Relaxed surfaces of Co2CuGe2 (Pnma)

Miller indices refer to the conventional cell with roughly a = 6.7 Å, b = 5.0 Å, c = 7.8 Å. A slab's termination, or an adsorbate's site, needn't be the most stable one. Unless it was free, the lattice is the bulk crystal's, which may come from another functional.

A (001) slab (16 Co, 8 Cu and 16 Ge atoms, net moment 0.2 μB), relaxed in r2SCAN:
40
Lattice="5.0186 0 0 0 6.5729 0 0 0 27.9887" pbc="T T F"
Cu 1.255 2.624 6.88
Ge 3.764 2.82 6.993
Ge 1.255 0.243 7.285
Co 0.074 4.782 7.373
Co 2.435 4.782 7.373
Ge 3.764 6.256 8.646
Co 0.057 1.701 8.926
Co 2.452 1.701 8.926
Cu 3.764 3.845 9.319
Ge 1.255 3.923 9.323
Ge 1.255 0.626 10.894
Cu 3.764 0.67 10.853
Co 2.516 5.025 11.173
Co 5.012 5.025 11.173
Ge 3.764 3.01 11.532
Ge 1.255 3.611 12.653
Co 2.512 1.566 12.934
Co 5.016 1.566 12.934
Cu 1.255 5.967 13.149
Ge 3.764 5.975 13.149
Cu 1.255 2.68 14.839
Ge 3.764 2.689 14.839
Co 2.512 4.852 15.055
Co 5.016 4.852 15.055
Ge 1.255 0.324 15.336
Ge 3.764 6.297 16.456
Co 2.516 1.739 16.816
Co 5.012 1.739 16.816
Ge 1.255 3.913 17.095
Cu 3.764 3.956 17.136
Ge 1.255 0.637 18.665
Cu 3.764 0.559 18.669
Co 0.057 4.987 19.063
Co 2.452 4.987 19.063
Ge 3.764 2.97 19.343
Co 0.074 1.496 20.615
Co 2.435 1.496 20.615
Ge 1.255 3.53 20.704
Ge 3.764 6.106 20.995
Cu 1.255 5.91 21.108

A (001) slab with C added as an adsorbate (1 C, 32 Co, 16 Cu and 32 Ge atoms, net moment 2 μB), relaxed in r2SCAN with the first 40 atoms held:
81
Lattice="5.0186 6.5729 0 -5.0186 6.5729 0 0 0 27.9887" pbc="T T F"
Cu 1.255 2.624 5.63
Cu 1.255 9.197 5.63
Ge -1.255 2.82 5.743
Ge -1.255 9.393 5.743
Ge -3.764 6.816 6.035
Ge 1.255 6.816 6.035
Co -2.584 4.782 6.123
Co 0.074 4.782 6.123
Co 2.435 4.782 6.123
Co 0.074 11.355 6.123
Ge -1.255 6.256 7.396
Ge 3.764 6.256 7.396
Co 0.057 1.701 7.676
Co -2.566 8.274 7.676
Co 0.057 8.274 7.676
Co 2.452 8.274 7.676
Cu -1.255 3.845 8.069
Ge 1.255 3.923 8.073
Cu -1.255 10.418 8.069
Ge 1.255 10.496 8.073
Ge -3.764 7.199 9.644
Cu -1.255 7.242 9.603
Ge 1.255 7.199 9.644
Cu 3.764 7.242 9.603
Co -2.503 5.025 9.923
Co -0.007 5.025 9.923
Co 2.516 5.025 9.923
Co -0.007 11.598 9.923
Ge -1.255 3.01 10.282
Ge -1.255 9.583 10.282
Ge 1.255 3.611 11.403
Ge 1.255 10.184 11.403
Co -0.002 1.566 11.684
Co -2.507 8.138 11.684
Co -0.002 8.138 11.684
Co 2.512 8.138 11.684
Cu -3.764 5.967 11.899
Ge -1.255 5.975 11.899
Cu 1.255 5.967 11.899
Ge 3.764 5.975 11.899
Ge -1.254 2.682 13.583
Cu 1.255 2.67 13.6
Cu 1.255 9.25 13.59
Ge -1.256 9.255 13.583
Co -2.51 4.847 13.798
Co -0.002 4.846 13.799
Co 2.512 4.846 13.799
Co 0.001 11.42 13.798
Ge -3.764 6.893 14.099
Ge 1.255 6.895 14.081
Ge -1.256 6.293 15.19
Ge 3.765 6.293 15.19
Co -0.008 1.736 15.592
Co -2.501 8.309 15.592
Co -0.01 8.3 15.558
Co 2.52 8.3 15.558
Ge 1.255 3.911 15.842
Cu -1.264 3.946 15.864
Cu -1.245 10.519 15.864
Ge 1.255 10.472 15.854
Cu -1.237 7.1 17.408
Cu 3.747 7.1 17.408
Ge 1.255 7.172 17.398
Ge -3.764 7.204 17.457
Co -2.558 4.967 17.834
Co 0.043 4.966 17.783
Co 2.467 4.966 17.783
Co 0.049 11.54 17.834
Ge -1.241 2.929 18.065
Ge -1.269 9.502 18.065
Co 0.018 1.454 19.366
Ge 1.255 3.592 19.387
Co -2.527 8.027 19.366
Co 0.093 8.074 19.36
Co 2.416 8.074 19.36
Ge 1.255 10.112 19.452
Ge -1.216 6.089 19.727
Ge 3.725 6.089 19.727
Cu -3.764 5.915 19.896
Cu 1.255 5.916 19.876
C 1.255 1.951 20.501

A (001) slab with C added as an adsorbate (1 C, 32 Co, 16 Cu and 32 Ge atoms, net moment 2.1 μB), relaxed in r2SCAN with the first 40 atoms held:
81
Lattice="5.0186 6.5729 0 -5.0186 6.5729 0 0 0 27.9887" pbc="T T F"
Cu 1.255 2.624 5.63
Cu 1.255 9.197 5.63
Ge -1.255 2.82 5.743
Ge -1.255 9.393 5.743
Ge -3.764 6.816 6.035
Ge 1.255 6.816 6.035
Co -2.584 4.782 6.123
Co 0.074 4.782 6.123
Co 2.435 4.782 6.123
Co 0.074 11.355 6.123
Ge -1.255 6.256 7.396
Ge 3.764 6.256 7.396
Co 0.057 1.701 7.676
Co -2.566 8.274 7.676
Co 0.057 8.274 7.676
Co 2.452 8.274 7.676
Cu -1.255 3.845 8.069
Ge 1.255 3.923 8.073
Cu -1.255 10.418 8.069
Ge 1.255 10.496 8.073
Ge -3.764 7.199 9.644
Cu -1.255 7.242 9.603
Ge 1.255 7.199 9.644
Cu 3.764 7.242 9.603
Co -2.503 5.025 9.923
Co -0.007 5.025 9.923
Co 2.516 5.025 9.923
Co -0.007 11.598 9.923
Ge -1.255 3.01 10.282
Ge -1.255 9.583 10.282
Ge 1.255 3.611 11.403
Ge 1.255 10.184 11.403
Co -0.002 1.566 11.684
Co -2.507 8.138 11.684
Co -0.002 8.138 11.684
Co 2.512 8.138 11.684
Cu -3.764 5.967 11.899
Ge -1.255 5.975 11.899
Cu 1.255 5.967 11.899
Ge 3.764 5.975 11.899
Ge -1.255 2.674 13.569
Cu 1.255 2.677 13.589
Ge -1.255 9.231 13.59
Cu 1.255 9.25 13.589
Co -2.503 4.859 13.815
Co -0.006 4.859 13.815
Co 2.516 4.851 13.79
Co -0.007 11.424 13.79
Ge -3.752 6.889 14.091
Ge 1.243 6.889 14.091
Ge 3.764 6.282 15.23
Ge -1.255 6.259 15.305
Co 0.003 1.717 15.555
Co -2.498 8.296 15.574
Co -0.012 8.296 15.574
Co 2.506 8.29 15.555
Cu -1.255 3.877 15.827
Ge 1.272 3.897 15.824
Cu -1.255 10.514 15.838
Ge 1.237 10.47 15.824
Ge -3.755 7.246 17.444
Ge 1.245 7.246 17.444
Cu 3.764 7.179 17.42
Cu -1.255 7.19 17.518
Co -2.551 5.006 17.673
Co 0.041 5.006 17.673
Co 2.468 5.02 17.771
Co 0.041 11.592 17.771
Ge -1.255 9.558 18.031
Ge -1.255 2.984 18.097
Co 0.106 1.536 19.332
Ge 1.239 3.582 19.329
Co 2.403 8.109 19.332
Ge 1.27 10.155 19.329
Co -2.497 8.197 19.538
Co -0.012 8.197 19.538
Ge -1.255 6.035 19.745
Ge 3.764 6.192 19.735
Cu -3.715 5.962 19.79
Cu 1.206 5.962 19.79
C -1.255 8.318 20.706

A (001) slab with CH3 added as an adsorbate (1 C, 32 Co, 16 Cu, 32 Ge and 3 H atoms, net moment 0.4 μB), relaxed in r2SCAN with the first 40 atoms held:
84
Lattice="5.0186 6.5729 0 -5.0186 6.5729 0 0 0 27.9887" pbc="T T F"
Cu 1.255 2.624 5.63
Cu 1.255 9.197 5.63
Ge -1.255 2.82 5.743
Ge -1.255 9.393 5.743
Ge -3.764 6.816 6.035
Ge 1.255 6.816 6.035
Co -2.584 4.782 6.123
Co 0.074 4.782 6.123
Co 2.435 4.782 6.123
Co 0.074 11.355 6.123
Ge -1.255 6.256 7.396
Ge 3.764 6.256 7.396
Co 0.057 1.701 7.676
Co -2.566 8.274 7.676
Co 0.057 8.274 7.676
Co 2.452 8.274 7.676
Cu -1.255 3.845 8.069
Ge 1.255 3.923 8.073
Cu -1.255 10.418 8.069
Ge 1.255 10.496 8.073
Ge -3.764 7.199 9.644
Cu -1.255 7.242 9.603
Ge 1.255 7.199 9.644
Cu 3.764 7.242 9.603
Co -2.503 5.025 9.923
Co -0.007 5.025 9.923
Co 2.516 5.025 9.923
Co -0.007 11.598 9.923
Ge -1.255 3.01 10.282
Ge -1.255 9.583 10.282
Ge 1.255 3.611 11.403
Ge 1.255 10.184 11.403
Co -0.002 1.566 11.684
Co -2.507 8.138 11.684
Co -0.002 8.138 11.684
Co 2.512 8.138 11.684
Cu -3.764 5.967 11.899
Ge -1.255 5.975 11.899
Cu 1.255 5.967 11.899
Ge 3.764 5.975 11.899
Ge -1.255 2.672 13.579
Cu 1.256 2.661 13.597
Ge -1.254 9.244 13.588
Cu 1.254 9.235 13.596
Co -2.508 4.848 13.8
Co 0 4.846 13.805
Co 2.508 4.844 13.777
Co 0.001 11.417 13.779
Ge -3.749 6.886 14.098
Ge 1.24 6.887 14.096
Ge 3.765 6.303 15.163
Ge -1.254 6.261 15.252
Co 0.004 1.714 15.586
Co -2.485 8.296 15.593
Co -0.018 8.297 15.593
Co 2.509 8.284 15.58
Cu -1.259 3.901 15.83
Ge 1.268 3.893 15.822
Ge 1.241 10.466 15.819
Cu -1.256 10.559 15.834
Cu 3.761 7.061 17.403
Ge 1.238 7.177 17.438
Cu -1.248 7.121 17.486
Ge -3.743 7.197 17.453
Co 0.039 4.947 17.719
Co -2.559 4.956 17.722
Co 2.456 4.931 17.822
Co 0.05 11.507 17.815
Ge -1.264 2.89 18.043
Ge -1.264 9.479 17.966
Co 0.107 1.463 19.319
Ge 1.199 3.503 19.347
Co 2.376 8.033 19.313
Ge 1.307 10.094 19.351
Co -2.494 8.133 19.524
Co -0.007 8.121 19.559
Ge -1.263 5.984 19.682
Cu -3.738 5.901 19.814
Cu 1.215 5.882 19.812
Ge 3.753 6.138 19.753
C -1.402 8.695 21.147
H -1.467 9.766 21.336
H -0.359 8.382 21.412
H -2.013 8.143 21.865

A (001) slab with CH3 added as an adsorbate (1 C, 32 Co, 16 Cu, 32 Ge and 3 H atoms), relaxed in r2SCAN with the first 40 atoms held:
84
Lattice="5.0186 6.5729 0 -5.0186 6.5729 0 0 0 27.9887" pbc="T T F"
Cu 1.255 2.624 5.63
Cu 1.255 9.197 5.63
Ge -1.255 2.82 5.743
Ge -1.255 9.393 5.743
Ge -3.764 6.816 6.035
Ge 1.255 6.816 6.035
Co -2.584 4.782 6.123
Co 0.074 4.782 6.123
Co 2.435 4.782 6.123
Co 0.074 11.355 6.123
Ge -1.255 6.256 7.396
Ge 3.764 6.256 7.396
Co 0.057 1.701 7.676
Co -2.566 8.274 7.676
Co 0.057 8.274 7.676
Co 2.452 8.274 7.676
Cu -1.255 3.845 8.069
Ge 1.255 3.923 8.073
Cu -1.255 10.418 8.069
Ge 1.255 10.496 8.073
Ge -3.764 7.199 9.644
Cu -1.255 7.242 9.603
Ge 1.255 7.199 9.644
Cu 3.764 7.242 9.603
Co -2.503 5.025 9.923
Co -0.007 5.025 9.923
Co 2.516 5.025 9.923
Co -0.007 11.598 9.923
Ge -1.255 3.01 10.282
Ge -1.255 9.583 10.282
Ge 1.255 3.611 11.403
Ge 1.255 10.184 11.403
Co -0.002 1.566 11.684
Co -2.507 8.138 11.684
Co -0.002 8.138 11.684
Co 2.512 8.138 11.684
Cu -3.764 5.967 11.899
Ge -1.255 5.975 11.899
Cu 1.255 5.967 11.899
Ge 3.764 5.975 11.899
Ge -1.256 2.69 13.58
Cu 1.255 2.692 13.577
Ge -1.253 9.263 13.58
Cu 1.255 9.269 13.582
Co -2.507 4.863 13.824
Co -0.014 4.864 13.815
Co 2.523 4.864 13.815
Co -0.002 11.436 13.824
Ge -3.764 6.9 14.087
Ge 1.255 6.902 14.079
Ge -1.248 6.289 15.272
Ge 3.757 6.289 15.273
Co 0 1.749 15.543
Co -2.509 8.322 15.543
Co -0.004 8.32 15.538
Co 2.514 8.32 15.538
Ge 1.255 3.921 15.813
Cu -1.277 3.925 15.893
Cu -1.232 10.498 15.892
Ge 1.255 10.5 15.865
Cu -1.273 7.272 17.445
Ge 1.255 7.294 17.417
Cu 3.782 7.273 17.445
Ge -3.764 7.308 17.454
Co 0.05 5.094 17.676
Co 2.46 5.094 17.676
Co -2.554 5.068 17.817
Co 0.045 11.641 17.816
Ge -1.228 3.067 18.166
Ge -1.281 9.639 18.165
Ge 1.255 3.628 19.254
Co 0.057 1.566 19.433
Co -2.567 8.138 19.433
Co 0.087 8.163 19.406
Co 2.423 8.163 19.407
Ge 1.254 10.207 19.468
Ge -1.198 6.146 19.675
Ge 3.708 6.146 19.676
Cu 1.255 5.964 19.803
Cu -3.765 5.99 19.896
C -3.762 7.673 21.198
H 0.369 1.681 21.505
H -2.874 8.253 21.503
H -3.761 6.767 21.831

A (001) slab (32 Co, 16 Cu and 32 Ge atoms, net moment 0.4 μB), relaxed in r2SCAN with the first 40 atoms held:
80
Lattice="5.0186 6.5729 0 -5.0186 6.5729 0 0 0 27.9887" pbc="T T F"
Cu 1.255 2.624 5.63
Cu 1.255 9.197 5.63
Ge -1.255 2.82 5.743
Ge -1.255 9.393 5.743
Ge -3.764 6.816 6.035
Ge 1.255 6.816 6.035
Co -2.584 4.782 6.123
Co 0.074 4.782 6.123
Co 2.435 4.782 6.123
Co 0.074 11.355 6.123
Ge -1.255 6.256 7.396
Ge 3.764 6.256 7.396
Co 0.057 1.701 7.676
Co -2.566 8.274 7.676
Co 0.057 8.274 7.676
Co 2.452 8.274 7.676
Cu -1.255 3.845 8.069
Ge 1.255 3.923 8.073
Cu -1.255 10.418 8.069
Ge 1.255 10.496 8.073
Ge -3.764 7.199 9.644
Cu -1.255 7.242 9.603
Ge 1.255 7.199 9.644
Cu 3.764 7.242 9.603
Co -2.503 5.025 9.923
Co -0.007 5.025 9.923
Co 2.516 5.025 9.923
Co -0.007 11.598 9.923
Ge -1.255 3.01 10.282
Ge -1.255 9.583 10.282
Ge 1.255 3.611 11.403
Ge 1.255 10.184 11.403
Co -0.002 1.566 11.684
Co -2.507 8.138 11.684
Co -0.002 8.138 11.684
Co 2.512 8.138 11.684
Cu -3.764 5.967 11.899
Ge -1.255 5.975 11.899
Cu 1.255 5.967 11.899
Ge 3.764 5.975 11.899
Ge -1.255 2.689 13.586
Cu 1.254 2.685 13.586
Ge -1.255 9.262 13.586
Cu 1.254 9.257 13.586
Co -2.505 4.854 13.809
Co -0.005 4.854 13.809
Co 2.514 4.854 13.809
Co -0.004 11.427 13.809
Ge -3.764 6.896 14.087
Ge 1.255 6.896 14.087
Ge -1.255 6.293 15.227
Ge 3.763 6.293 15.227
Co -0.006 1.743 15.555
Co -2.504 8.316 15.555
Co -0.006 8.315 15.555
Co 2.515 8.315 15.555
Ge 1.254 3.915 15.846
Ge 1.255 10.488 15.846
Cu -1.255 3.948 15.892
Cu -1.255 10.521 15.892
Ge -3.764 7.238 17.415
Cu -1.255 7.174 17.424
Ge 1.254 7.239 17.416
Cu 3.764 7.173 17.424
Co -2.565 5.018 17.799
Co 0.055 5.018 17.797
Co 2.453 5.018 17.797
Co 0.055 11.591 17.798
Ge -1.255 3.01 18.125
Ge -1.255 9.584 18.125
Co 0.079 1.525 19.368
Ge 1.254 3.563 19.45
Co -2.587 8.098 19.369
Co 0.077 8.098 19.371
Co 2.43 8.098 19.369
Ge 1.255 10.135 19.449
Ge -1.255 6.138 19.744
Ge 3.764 6.141 19.745
Cu -3.765 5.939 19.855
Cu 1.254 5.939 19.851
